Relaxed structures from a DFT study of the gas-phase abstraction Ru(C2H5)Cp(CO)2 + Cl → Ru(C2H4)Cp(CO)2 + HCl

They can include metastable forms and fragments. Learned potentials proposed many of the starting structures.

The reactants' complex (9 C, 1 Cl, 10 H, 2 O and 1 Ru atoms, doublet), relaxed in ωB97X-D3(BJ):
23
pbc="F F F"
Ru -0.399 0.149 -0.099
C 1.747 0.246 -0.161
H 2.124 0.555 0.828
H 2.004 -0.811 -0.31
C 2.35 1.099 -1.267
H 3.451 1.014 -1.264
H 1.995 0.761 -2.252
H 2.107 2.169 -1.156
C -0.293 -1.52 1.487
H 0.66 -1.911 1.841
C -0.978 -0.388 2.016
H -0.648 0.223 2.857
C -2.187 -0.209 1.263
H -2.939 0.561 1.429
C -2.23 -1.234 0.277
H -3.012 -1.376 -0.468
C -1.097 -2.082 0.458
H -0.841 -2.941 -0.157
C -0.872 0.916 -1.786
O -1.217 1.444 -2.733
C -0.06 1.86 0.51
O 0.157 2.911 0.902
Cl 0.175 -1.438 -2.216
